Relaxed surfaces of FeWO4 (P2/c)

Miller indices refer to the conventional cell with roughly a = 4.7 Å, b = 5.7 Å, c = 4.9 Å, beta = 90.7°. A slab's termination, or an adsorbate's site, needn't be the most stable one. Unless it was free, the lattice is the bulk crystal's, which may come from another functional.

A (010) slab (8 Fe, 32 O and 8 W atoms), relaxed in r2SCAN:
48
Lattice="4.9411 0 0 0.1106 9.3469 0 0 0 24.7335" pbc="T T F"
O 4.616 1.129 7.367
O 2.851 3.544 7.367
O 4.671 5.803 7.367
O 2.906 8.218 7.367
Fe 1.263 2.337 7.777
Fe 1.318 7.01 7.777
W 3.706 0 8.415
W 3.761 4.673 8.415
O 2.185 1.032 8.917
O 0.341 3.641 8.917
O 2.241 5.705 8.917
O 0.396 8.315 8.917
O 4.625 1.018 10.114
O 2.842 3.655 10.114
O 4.68 5.692 10.114
O 2.897 8.329 10.114
W 1.235 0 10.557
W 1.291 4.673 10.557
Fe 3.733 2.337 11.406
Fe 3.789 7.01 11.406
O 1.984 1.192 11.672
O 0.542 3.482 11.672
O 2.039 5.865 11.672
O 0.598 8.155 11.672
O 4.454 1.192 13.062
O 3.013 3.482 13.062
O 4.51 5.865 13.062
O 3.068 8.155 13.062
Fe 1.263 2.337 13.328
Fe 1.318 7.01 13.328
W 3.706 0 14.176
W 3.761 4.673 14.176
O 2.154 1.018 14.619
O 0.371 3.655 14.619
O 2.21 5.692 14.619
O 0.427 8.329 14.619
O 4.656 1.032 15.816
O 2.811 3.641 15.816
O 4.711 5.705 15.816
O 2.866 8.315 15.816
W 1.235 0 16.319
W 1.291 4.673 16.319
Fe 3.733 2.337 16.957
Fe 3.789 7.01 16.957
O 2.145 1.129 17.367
O 0.38 3.544 17.367
O 2.201 5.803 17.367
O 0.436 8.218 17.367
